Relaxed structures from a DFT study of these cases:
- an O vacancy with added H near the interface of amorphous HfO2 on amorphous InGaZnO4
- an O vacancy near the interface of amorphous HfO2 on amorphous InGaZnO4

They can include metastable forms and reference structures, such as a clean host or a free molecule. Learned potentials proposed many of the starting structures, and made any amorphous part.

A periodic cell (Ga20HHf40In20O159Zn20, charge +3), relaxed in r2SCAN:
260
Lattice="11 0 0 0 11 0 0 0 26.3517" pbc="T T T"
O 7.834 1.035 0.054
O 6.051 8.381 0.123
In 1.725 9.304 0.248
O 5.157 0.057 0.435
O 4.341 5.713 0.452
Ga 0.868 4.327 0.724
O 3.441 8.266 0.685
In 9.486 2.192 0.902
O 10.357 5.579 0.87
Zn 5.232 1.993 1.01
O 0.247 7.936 1.094
O 7.622 9.781 1.54
O 7.184 5.46 1.731
Zn 6.998 7.547 1.651
In 4.836 9.572 1.842
O 0.739 10.291 1.839
In 1.873 1.04 1.919
In 9.699 9.576 1.871
O 0.743 2.836 1.977
O 1.844 5.354 1.988
Zn 7.276 0.596 2.101
O 3.655 2.145 2.189
O 6.636 2.425 2.333
Ga 9.002 5.521 2.266
In 3.646 6.594 2.269
O 8.827 7.48 2.293
Ga 0.67 6.768 2.473
O 9.264 0.853 2.639
O 9.227 3.666 2.656
O 5.365 7.76 2.808
O 3.195 10.448 2.832
Zn 2.959 3.764 2.905
Zn 6.207 4.199 2.912
O 1.995 7.824 3.139
O 5.847 10.866 3.409
O 4.519 4.866 3.465
O 10.473 5.934 3.636
Ga 1.608 9.61 3.586
Zn 4.227 0.942 3.719
In 0.123 3.848 3.79
Zn 8.167 2.456 3.865
O 10.376 9.302 3.929
O 1.241 0.623 4.093
O 7.705 5.997 4.528
In 9.162 7.616 4.526
In 10.216 0.39 4.602
O 2.011 3.993 4.597
In 5.822 7.19 4.774
Ga 6.855 10.381 4.843
O 6.794 3.274 5.035
O 3.698 6.802 4.95
O 7.329 8.659 4.979
O 8.195 0.677 5.224
O 10.222 2.643 5.201
O 3.774 1.74 5.405
O 2.088 9.428 5.438
In 3.687 4.781 5.552
Ga 7.309 4.815 5.886
In 2.056 0.619 6.08
Zn 5.469 2.152 6.079
Ga 3.032 8.006 6.12
O 5.68 5.599 6.326
O 6.023 0.074 6.355
O 9.964 7.53 6.475
O 10.995 10.747 6.505
O 4.805 8.444 6.712
Zn 0.429 8.81 6.766
Ga 10.684 3.069 6.938
Ga 7.789 0.957 7.081
O 0.119 4.779 7.448
O 8.382 4.901 7.39
O 1.878 7.461 7.434
Ga 4.923 10.113 7.475
O 1.044 1.926 7.605
O 3.33 4.465 7.585
Ga 9.808 6.109 7.579
O 6.519 2.225 7.716
O 9.244 2.157 7.75
Zn 5.606 6.951 7.735
O 3.191 10.706 7.682
Zn 1.802 5.617 8.057
O 8.506 10.592 8.103
In 10.445 0.42 8.442
O 7.238 7.266 8.727
In 7.862 3.437 8.905
O 0.634 9.576 8.877
Zn 2.162 2.251 9.092
O 5.774 10.361 9.078
Ga 4.283 4.484 9.244
Ga 2.441 9.963 9.22
O 4.601 6.383 9.282
O 10.276 6.754 9.322
In 7.631 9.178 9.283
Zn 5.615 1.346 9.425
O 4.047 2.622 9.515
O 3.709 8.855 9.948
O 6.179 4.407 10.022
O 2.436 5.398 10.063
Ga 10.955 8.372 10.108
O 2.322 0.449 10.256
O 7.304 1.874 10.286
O 10.139 0.961 10.434
O 9.168 3.986 10.453
Ga 3.218 7.114 10.504
In 6.402 6.532 10.556
Ga 9.711 5.712 10.732
O 9.332 9.089 10.708
O 1.427 2.712 10.901
Ga 4.983 9.827 11.048
O 1.453 7.846 11.078
O 6.606 8.818 11.168
In 8.395 0.522 11.41
O 5.202 0.649 11.372
Zn 0.768 0.671 11.434
In 3.503 1.795 11.537
Ga 1.765 4.391 11.531
O 8.247 6.375 11.632
Zn 6.675 3.176 11.669
O 0.06 5.214 11.891
O 4.612 6.69 11.896
O 3.59 3.889 11.989
In 9.819 3.205 12.29
O 0.594 10.039 12.513
In 8.608 8.391 12.617
O 4.216 9.315 12.676
O 7.974 2.104 12.873
Ga 4.483 5.152 12.886
Ga 1.181 8.373 12.927
O 10.912 1.682 13.124
O 6.162 4.361 13.139
O 8.553 10.534 13.298
O 2.796 1.06 13.382
O 10.491 7.546 13.353
Zn 5.482 8.096 13.369
O 1.442 4.078 13.518
Zn 7.719 5.665 13.598
O 2.05 6.799 13.583
O 7.211 7.52 13.821
Zn 10.454 10.829 13.807
O 9.479 4.543 13.92
Zn 3.374 10.315 14.032
Hf 0.248 5.745 14.057
Hf 1.504 2.288 14.271
Hf 7.482 1.052 14.695
O 4.204 5.376 14.716
O 1.949 8.986 14.863
O 5.788 2.074 15.264
O 4.786 8.005 15.255
Hf 5.614 4.091 15.412
Hf 3.024 7.09 15.36
O 0.424 0.222 15.458
O 7.353 4.953 15.488
O 8.806 2.096 15.75
O 4.407 10.562 15.686
O 2.973 2.565 15.815
O 0.359 2.936 15.816
O 7.106 10.483 15.766
O 10.23 6.01 15.851
O 1.705 5.552 15.985
Hf 9.198 4.301 16.101
Hf 5.808 9.108 16.612
Hf 4.122 1.152 16.717
Hf 1.137 9.669 16.666
Hf 10.461 1.419 16.929
O 7.419 7.924 17.005
O 2.316 7.925 17.174
O 10.671 8.254 17.154
Hf 1.819 3.593 17.337
O 5.425 4.342 17.352
Hf 0.517 6.43 17.509
H 6.686 1.594 17.559
O 10.817 4.315 17.635
O 2.483 10.927 17.595
O 10.432 10.628 17.84
O 8.276 4.688 17.86
O 5 7.387 17.865
O 5.807 1.5 17.951
Hf 6.688 6.159 18.171
Hf 8.889 8.744 18.188
O 0.917 2.024 18.304
O 3.378 2.494 18.342
O 9.199 1.973 18.404
O 5.051 9.918 18.446
O 2.054 5.238 18.591
O 7.845 10.405 18.679
Hf 3.578 8.391 18.994
Hf 5.149 3.343 19.218
Hf 9.724 3.826 19.315
O 10.489 6.116 19.321
O 8.037 7.209 19.287
Hf 2.423 0.916 19.611
O 1.571 7.772 19.62
Hf 9.477 0.399 19.745
O 5.717 5.345 19.732
Hf 6.172 0.135 19.889
O 9.893 9.033 19.971
O 6.742 2.509 20.133
O 2.748 9.975 20.231
O 4.451 1.232 20.276
Hf 1.308 5.791 20.427
O 0.43 0.253 20.497
O 8.489 4.782 20.506
O 0.353 4.025 20.663
O 4.187 7.602 20.677
O 9.559 2.245 20.841
O 4.095 3.831 20.835
Hf 9.188 6.651 20.973
Hf 0.728 9.153 20.974
O 7.953 0.216 21.052
O 2.19 2.033 21.305
O 5.889 9.834 21.416
Hf 4.623 5.695 21.663
O 0.111 7.06 21.735
Hf 7.499 3.467 21.762
Hf 0.304 2.252 21.89
O 7.866 7.808 21.901
O 2.491 5.951 22.01
Hf 4.051 2.306 22.332
O 6.473 5.15 22.309
Hf 4.128 9.145 22.321
O 2.063 8.725 22.487
O 10.022 9.582 22.541
Hf 7.894 9.751 22.478
O 3.96 0.16 22.787
O 6.079 2.373 22.834
O 8.928 5.602 22.848
O 5.059 7.362 23.09
O 4.094 4.269 23.236
O 8.609 2.893 23.35
O 0.563 0.814 23.419
O 0.345 3.403 23.51
Hf 1.486 7.015 23.494
Hf 7.215 6.681 23.578
O 8.486 0.049 24.06
O 7.209 8.717 24.141
O 3.199 2.059 24.243
Hf 9.642 4.408 24.403
Hf 10.378 10.413 24.397
O 6.082 0.27 24.529
O 3.922 9.227 24.489
Hf 7.194 2.011 24.649
O 0.052 6.031 24.575
O 2.913 6.367 24.701
Hf 4.083 0.215 24.854
O 5.851 5.807 24.904
O 0.611 8.623 24.855
Hf 1.165 2.045 24.998
Hf 3.989 4.352 25.213
O 8.463 6.284 25.261
Hf 4.559 7.403 25.386
O 5.51 2.992 25.686
O 8.207 3.584 25.712
Hf 7.245 10.016 25.806
O 10.756 0.796 25.902
O 10.729 3.332 25.919
Hf 10.132 7.258 25.89
O 9.289 9.217 25.912
O 2.245 3.665 25.992
O 2.351 0.37 26.089
Zn 6.911 4.924 26.273

A periodic cell (Ga20HHf40In20O159Zn20, charge +3), relaxed in r2SCAN:
260
Lattice="11 0 0 0 11 0 0 0 26.3517" pbc="T T T"
O 7.862 1.105 0.05
O 6.023 8.421 0.12
In 1.689 9.334 0.264
O 5.168 0.087 0.462
O 4.333 5.726 0.45
Ga 0.791 4.346 0.724
O 3.41 8.29 0.678
O 10.322 5.608 0.877
Zn 5.206 2.034 1
In 9.556 2.126 0.953
O 0.184 7.976 1.131
O 7.612 9.822 1.53
Zn 6.941 7.49 1.593
O 7.147 5.432 1.677
In 4.826 9.577 1.839
In 1.865 1.053 1.934
In 9.667 9.563 1.893
O 0.714 10.311 1.874
O 0.679 2.822 1.966
O 1.791 5.354 2.004
Zn 7.237 0.621 2.088
O 3.63 2.172 2.202
Ga 8.954 5.525 2.247
In 3.603 6.608 2.229
O 8.754 7.478 2.289
O 6.586 2.428 2.363
Ga 0.63 6.785 2.487
O 9.226 0.868 2.691
O 9.201 3.679 2.652
O 5.33 7.752 2.791
O 3.189 10.461 2.838
Zn 2.942 3.795 2.91
Zn 6.172 4.215 2.901
O 1.974 7.831 3.141
O 5.836 10.86 3.421
O 4.497 4.897 3.479
O 10.43 5.951 3.644
Ga 1.615 9.622 3.593
Zn 4.231 0.961 3.71
Zn 8.147 2.45 3.847
In 0.09 3.867 3.788
O 10.318 9.296 3.949
O 1.227 0.62 4.113
O 7.649 5.985 4.48
In 9.105 7.609 4.525
In 10.2 0.385 4.618
O 1.981 3.989 4.601
In 5.765 7.168 4.749
Ga 6.838 10.367 4.853
O 6.789 3.253 5.031
O 3.652 6.798 4.991
O 7.272 8.634 5.012
O 10.213 2.642 5.199
O 8.187 0.644 5.262
O 3.753 1.753 5.399
O 2.073 9.432 5.455
In 3.646 4.775 5.575
Ga 7.281 4.813 5.846
In 2.047 0.631 6.089
Zn 5.457 2.144 6.053
Ga 2.999 8.006 6.157
O 5.651 5.577 6.317
O 6.003 0.072 6.359
O 9.923 7.541 6.48
O 10.983 10.743 6.521
O 4.76 8.451 6.744
Zn 0.401 8.81 6.747
Ga 10.665 3.078 6.932
Ga 7.771 0.961 7.098
O 8.379 4.901 7.327
O 0.111 4.782 7.446
O 1.825 7.467 7.459
Ga 4.899 10.126 7.481
O 1.03 1.936 7.623
O 3.301 4.476 7.624
Ga 9.795 6.108 7.573
O 6.478 2.227 7.698
Zn 5.578 6.937 7.715
O 3.179 10.756 7.715
O 9.233 2.165 7.754
Zn 1.776 5.626 8.101
O 8.497 10.658 8.202
In 10.468 0.442 8.443
O 7.238 7.222 8.673
In 7.794 3.477 8.826
O 0.647 9.608 8.918
Zn 2.112 2.304 9.136
O 5.767 10.369 9.069
In 7.601 9.134 9.214
Ga 2.445 10.009 9.249
Ga 4.258 4.504 9.285
O 4.583 6.412 9.287
O 10.294 6.71 9.326
Zn 5.591 1.364 9.442
O 3.999 2.637 9.57
O 6.165 4.426 10.029
O 3.683 8.877 9.979
O 2.462 5.407 10.128
Ga 10.964 8.331 10.076
O 7.306 1.893 10.222
O 2.29 0.487 10.327
O 9.087 3.99 10.388
O 10.238 0.998 10.471
In 6.377 6.554 10.542
Ga 3.222 7.129 10.549
O 9.338 9.091 10.611
Ga 9.677 5.683 10.743
O 1.297 2.848 10.869
O 1.435 7.831 11.112
O 6.575 8.777 11.1
Ga 4.979 9.821 11.07
In 8.372 0.453 11.216
O 5.219 0.635 11.364
Zn 0.814 0.38 11.552
In 3.537 1.795 11.584
Ga 1.83 4.432 11.637
O 8.224 6.397 11.581
In 10.254 2.883 11.749
Zn 7.002 3.294 11.662
O 0.013 5.095 11.87
O 4.615 6.658 11.929
O 3.607 3.867 12.063
In 8.593 8.397 12.53
O 8.276 2.1 12.688
O 4.176 9.339 12.695
O 0.556 9.905 12.717
Ga 4.587 5.101 12.924
Ga 1.134 8.211 12.999
O 8.533 10.472 13.029
O 0.055 1.519 13.107
O 6.283 4.337 13.193
O 10.42 7.412 13.285
O 2.809 1.101 13.4
Zn 5.441 8.125 13.394
O 1.38 3.974 13.577
Zn 7.767 5.766 13.618
O 2.004 6.617 13.593
O 7.184 7.572 13.759
O 9.303 4.623 13.984
Hf 0.105 5.597 13.997
Zn 3.187 10.264 14.038
Zn 10.484 10.797 13.986
Hf 7.845 1.04 14.427
Hf 1.482 2.186 14.435
O 4.34 5.318 14.744
O 1.903 8.802 14.876
H 5.552 10.886 15.036
O 6.519 10.681 15.124
Hf 3.026 6.902 15.35
O 4.705 8.001 15.257
O 7.476 2.783 15.42
O 9.315 0.405 15.463
Hf 5.959 4.181 15.473
O 0.958 0.292 15.62
O 10.815 2.852 15.637
O 4.168 10.633 15.72
O 7.287 5.501 15.799
O 10.331 5.934 15.887
O 2.85 2.414 16.05
Hf 9.183 4.279 16.089
O 1.861 5.38 16.149
Hf 5.701 9.05 16.639
Hf 1.196 9.543 16.716
O 7.471 8.265 16.845
Hf 10.552 1.273 16.923
O 10.702 8.188 17.115
Hf 3.889 0.905 17.166
O 2.366 7.823 17.198
O 5.364 4.308 17.332
Hf 1.9 3.601 17.518
Hf 0.573 6.379 17.529
O 10.926 4.267 17.649
O 8.319 4.622 17.887
O 5.079 7.477 17.869
O 10.476 10.505 17.912
O 5.583 1.508 17.958
O 2.433 10.612 17.993
Hf 6.692 6.106 18.08
Hf 8.936 8.797 18.135
O 9.228 1.987 18.235
O 0.948 1.913 18.324
O 4.961 10.019 18.383
O 3.267 2.503 18.603
O 7.87 10.46 18.647
O 2.125 5.261 18.726
Hf 3.508 8.475 19.037
O 8.047 7.197 19.119
Hf 5.162 3.292 19.166
Hf 9.736 3.832 19.271
O 10.509 6.103 19.299
Hf 9.47 0.439 19.692
O 5.787 5.309 19.653
O 1.543 7.849 19.652
Hf 6.187 0.278 19.814
Hf 2.355 0.895 19.862
O 9.832 8.917 20.019
O 6.754 2.466 20.126
O 4.424 1.231 20.406
O 8.518 4.813 20.489
Hf 1.281 5.815 20.481
O 2.851 9.964 20.488
O 0.401 0.208 20.555
O 4.181 7.596 20.637
O 9.578 2.257 20.705
O 0.342 4.05 20.709
O 4.172 3.839 20.854
Hf 9.152 6.728 20.894
O 7.977 0.248 21.019
Hf 0.647 9.134 21.062
O 5.875 9.918 21.386
O 2.123 2.079 21.46
Hf 4.612 5.723 21.645
Hf 7.486 3.531 21.718
O 0.068 7.068 21.753
O 7.8 7.84 21.843
Hf 0.2 2.332 21.96
O 2.483 5.978 22.04
O 6.46 5.2 22.283
Hf 4.087 9.236 22.283
Hf 4.065 2.362 22.366
Hf 7.825 9.775 22.425
O 2.011 8.732 22.561
O 9.992 9.576 22.567
O 3.94 0.225 22.838
O 8.898 5.657 22.821
O 6.114 2.439 22.861
O 5.012 7.41 23.071
O 8.739 2.88 23.183
O 4.084 4.316 23.245
O 0.5 0.868 23.45
Hf 1.473 7.024 23.523
O 0.379 3.482 23.551
Hf 7.192 6.726 23.569
O 8.461 0.126 24.025
O 7.178 8.779 24.117
O 3.204 2.125 24.307
Hf 9.619 4.474 24.346
Hf 10.339 10.43 24.404
O 3.908 9.277 24.494
O 6.068 0.334 24.557
Hf 7.302 1.995 24.556
O 0.033 6.058 24.602
O 2.886 6.388 24.738
Hf 4.075 0.255 24.887
O 5.83 5.875 24.885
O 0.576 8.65 24.887
Hf 1.147 2.073 25.023
Hf 3.931 4.369 25.219
O 8.446 6.378 25.231
Hf 4.538 7.446 25.345
O 8.107 3.679 25.476
O 5.486 3.09 25.745
Hf 7.218 10.056 25.808
O 10.769 0.784 25.936
O 10.64 3.334 25.922
Hf 10.095 7.295 25.892
O 9.249 9.262 25.897
O 2.176 3.707 26.01
O 2.344 0.402 26.123
Zn 6.746 4.82 26.255

A periodic cell (Ga20HHf40In20O159Zn20, charge +3), relaxed in r2SCAN:
260
Lattice="11 0 0 0 11 0 0 0 26.3517" pbc="T T T"
O 7.997 1.14 0.088
O 6.133 8.471 0.206
In 1.756 9.329 0.342
O 5.238 0.129 0.548
O 4.371 5.789 0.552
Ga 0.845 4.38 0.704
O 10.332 5.598 0.791
O 3.482 8.323 0.816
In 9.662 2.151 0.995
Zn 5.258 2.091 1.055
O 0.236 7.949 1.142
O 7.702 9.879 1.564
O 7.204 5.463 1.669
Zn 6.984 7.505 1.682
O 0.709 2.849 1.946
In 9.723 9.54 1.921
In 4.891 9.637 1.944
O 0.742 10.317 1.904
In 1.893 1.066 1.965
O 1.822 5.394 1.994
Zn 7.311 0.674 2.123
O 3.652 2.191 2.219
Ga 9.02 5.543 2.208
O 8.799 7.492 2.336
O 6.63 2.466 2.418
In 3.642 6.641 2.386
Ga 0.677 6.807 2.533
O 9.236 3.703 2.637
O 9.275 0.917 2.74
Zn 2.963 3.821 2.893
Zn 6.237 4.269 2.94
O 5.39 7.795 2.864
O 3.205 10.493 2.893
O 1.985 7.872 3.197
O 4.526 4.894 3.497
O 5.866 10.916 3.46
O 10.454 5.951 3.629
Ga 1.603 9.668 3.638
Zn 4.244 1.006 3.754
In 0.103 3.868 3.795
Zn 8.179 2.506 3.913
O 10.358 9.305 3.975
O 1.21 0.679 4.127
O 7.642 6.016 4.548
In 9.119 7.618 4.547
In 10.175 0.404 4.641
O 1.99 4.042 4.569
In 5.802 7.237 4.841
Ga 6.828 10.409 4.916
O 3.675 6.838 4.955
O 7.307 8.688 5.044
O 6.779 3.299 5.074
O 10.156 2.699 5.205
O 8.154 0.694 5.303
O 3.734 1.805 5.422
O 2.071 9.492 5.474
In 3.656 4.803 5.562
Ga 7.254 4.847 5.92
In 2.017 0.681 6.113
Zn 5.428 2.197 6.094
Ga 2.974 8.034 6.123
O 5.943 0.089 6.41
O 5.622 5.628 6.359
O 9.903 7.553 6.492
O 10.94 10.772 6.512
O 4.726 8.496 6.748
Zn 0.367 8.838 6.781
Ga 10.604 3.114 6.951
Ga 7.696 0.988 7.138
O 8.318 4.944 7.419
O 1.796 7.478 7.401
O 0.043 4.816 7.475
Ga 4.806 10.164 7.531
O 0.97 1.971 7.598
O 3.25 4.499 7.572
Ga 9.738 6.146 7.609
O 6.427 2.266 7.743
O 9.166 2.2 7.76
Zn 5.478 6.98 7.764
O 3.087 10.779 7.755
Zn 1.727 5.653 8.075
O 8.394 10.639 8.188
In 10.367 0.45 8.423
O 7.108 7.299 8.752
O 0.51 9.601 8.847
In 7.791 3.475 8.91
Zn 2.002 2.271 9.156
Ga 4.202 4.505 9.214
O 5.651 10.439 9.151
O 4.464 6.405 9.292
In 7.464 9.2 9.325
Ga 2.297 9.993 9.277
O 10.104 6.803 9.358
Zn 5.494 1.455 9.475
O 3.896 2.672 9.555
O 6.072 4.422 9.935
O 3.613 8.882 9.902
O 2.278 5.499 10.057
Ga 10.777 8.435 10.091
O 2.195 0.465 10.349
O 7.245 1.881 10.257
O 10.14 1.018 10.396
In 6.247 6.511 10.548
Ga 3.073 7.173 10.529
O 8.97 4.047 10.556
O 9.153 9.155 10.689
Ga 9.543 5.771 10.786
O 1.266 2.793 10.903
O 1.321 8.068 11.038
Ga 4.815 9.967 11.011
O 6.356 8.783 11.236
In 8.405 0.521 11.297
O 5.086 0.788 11.433
Ga 1.646 4.466 11.525
Zn 0.663 0.639 11.558
In 3.343 1.902 11.61
Zn 6.669 3.173 11.645
O 8.066 6.458 11.676
O 10.975 5.293 11.825
O 4.487 6.704 11.905
O 3.402 3.984 12.041
In 9.849 3.237 12.304
In 8.45 8.372 12.64
O 3.941 9.511 12.594
O 0.23 10.092 12.661
O 7.928 2.082 12.856
Ga 4.405 5.157 12.94
Ga 1.004 8.462 12.916
O 6.083 4.394 12.992
O 10.776 1.626 13.128
Zn 5.29 8.191 13.074
O 8.165 10.42 13.067
O 10.325 7.571 13.249
O 1.962 6.783 13.303
O 2.596 1.261 13.449
O 1.109 3.976 13.569
Zn 7.547 5.601 13.616
O 9.361 4.686 13.794
Hf 0.171 5.83 13.959
O 7.026 7.523 14.008
Zn 3.145 10.433 14.024
Zn 10.137 10.934 13.996
Hf 7.16 0.822 14.339
Hf 1.231 2.231 14.506
O 1.748 8.887 14.737
O 4.168 5.302 14.774
O 4.595 8.102 14.896
Hf 2.921 7.141 15.113
O 5.702 1.934 15.284
O 6.153 10.319 15.285
O 7.315 4.531 15.39
O 8.712 0.648 15.453
O 0.554 0.362 15.566
O 10.417 2.767 15.562
Hf 5.502 3.931 15.603
O 1.53 5.739 15.633
H 2.213 4.187 15.781
O 10.107 6.132 15.795
Hf 9.277 4.377 15.94
O 3.174 10.86 15.92
Hf 6.332 8.226 15.982
O 2.342 3.243 16.083
O 8.159 8.688 16.475
Hf 4.954 0.061 16.713
Hf 1.372 9.77 16.683
Hf 10.085 1.207 16.818
O 6.04 6.583 17.023
O 2.494 7.858 17.049
O 10.931 8.283 17.182
Hf 0.599 6.391 17.34
O 5.482 3.897 17.53
O 10.985 4.322 17.46
O 5.073 9.219 17.562
O 8.439 4.429 17.764
O 10.491 10.546 17.92
Hf 1.812 3.397 18.142
Hf 9.128 8.823 18.142
O 5.717 1.012 18.307
O 2.454 10.293 18.328
O 0.516 1.922 18.365
O 9.044 1.931 18.372
O 2.194 5.399 18.366
Hf 7.006 5.639 18.432
O 3.298 2.166 18.688
Hf 3.491 8.413 18.86
O 8.077 10.422 18.895
O 8.177 7.17 19.041
Hf 9.931 3.735 19.139
Hf 5.198 2.967 19.331
O 10.723 6.09 19.274
Hf 9.81 0.496 19.732
O 1.602 8.009 19.669
Hf 2.85 0.574 19.933
O 5.878 4.987 19.878
O 3.849 6.81 20.027
Hf 6.648 0.356 20.097
O 9.948 8.785 20.136
O 0.923 3.926 20.203
O 6.973 2.432 20.251
O 8.614 4.786 20.265
Hf 1.673 6.008 20.277
O 3.702 9.739 20.447
O 0.719 0.051 20.578
O 4.745 1.208 20.63
O 9.928 2.342 20.732
Hf 9.375 6.675 20.806
O 4.107 3.687 20.889
O 8.422 0.284 21.216
Hf 0.636 9.072 21.187
O 2.404 1.816 21.51
O 6.223 9.937 21.547
Hf 4.667 5.575 21.599
O 0.256 6.967 21.734
Hf 7.732 3.623 21.788
Hf 0.572 2.36 21.905
O 8.068 7.765 21.897
O 2.564 5.826 22.071
O 6.551 5.142 22.354
Hf 4.354 9.264 22.391
Hf 4.252 2.319 22.477
O 2.26 8.689 22.492
Hf 8.075 9.706 22.498
O 9.015 5.409 22.643
O 5.183 7.384 22.666
O 10.21 9.479 22.704
O 6.318 2.455 22.897
O 4.138 0.194 22.953
O 8.92 2.818 23.239
O 4.228 4.269 23.296
O 0.602 0.904 23.459
O 0.601 3.521 23.476
Hf 7.255 6.702 23.497
Hf 1.661 6.972 23.46
O 8.6 0.07 24.103
O 7.221 8.764 24.128
Hf 9.751 4.474 24.323
O 3.328 2.085 24.395
Hf 10.503 10.454 24.493
Hf 7.489 1.983 24.557
O 0.193 6.061 24.562
O 4.095 9.226 24.578
O 6.188 0.38 24.66
O 3.07 6.406 24.715
O 5.896 5.998 24.929
O 0.726 8.68 24.928
Hf 4.193 0.227 25.005
Hf 1.272 2.087 25.026
O 8.622 6.378 25.036
Hf 4.008 4.43 25.259
O 8.187 3.731 25.437
Hf 4.615 7.463 25.586
Hf 10.226 7.298 25.83
Hf 7.339 10.065 25.839
O 5.542 3.205 25.855
O 10.74 3.325 25.87
O 9.354 9.245 25.921
O 10.91 0.802 25.986
O 2.254 3.752 26.015
O 2.436 0.37 26.174
Zn 6.815 4.813 26.25
